Relaxed surfaces of N21Ti12W6Pb2 (P-3)

Miller indices refer to the conventional cell with roughly a = 5.1 Å, c = 20.2 Å. A slab's termination, or an adsorbate's site, needn't be the most stable one. Unless it was free, the lattice is the bulk crystal's, which may come from another functional.

A (0001) slab (21 N, 2 Pb, 12 Ti and 6 W atoms), relaxed in r2SCAN:
41
Lattice="5.0897 0 0 -2.5449 4.4078 0 0 0 33.115" pbc="T T F"
Pb 2.545 1.469 7.381
N 3.376 0.03 8.989
N 0.883 1.469 8.989
N 3.376 2.908 8.989
W -0.836 1.469 10.214
W 1.69 2.949 10.214
W -0.854 4.397 10.214
N 3.389 0.007 11.533
N 0.856 1.469 11.533
N 3.389 2.932 11.533
Ti 0 0 12.919
Ti 2.545 1.469 12.919
Ti 0 2.939 12.919
N -0.848 1.469 14.073
N 1.696 2.939 14.073
N -0.848 4.407 14.073
Ti 3.393 0 15.29
Ti 0.848 1.469 15.29
Ti -1.697 2.938 15.29
N 0 0 16.557
N 2.545 1.469 16.558
N 0 2.939 16.557
Ti 1.697 0 17.825
Ti -0.848 1.469 17.825
Ti 1.696 2.939 17.825
N 3.393 0.001 19.042
N 0.849 1.469 19.042
N 3.393 2.938 19.042
Ti 0 0 20.196
Ti 2.545 1.469 20.196
Ti 0 2.939 20.196
N -0.844 1.476 21.582
N 1.689 2.939 21.582
N -0.844 4.401 21.582
W 3.399 0.011 22.901
W 0.854 1.459 22.901
W 3.381 2.939 22.901
N -0.831 1.5 24.126
N 1.661 2.939 24.126
N -0.831 4.377 24.126
Pb 0 2.939 25.734
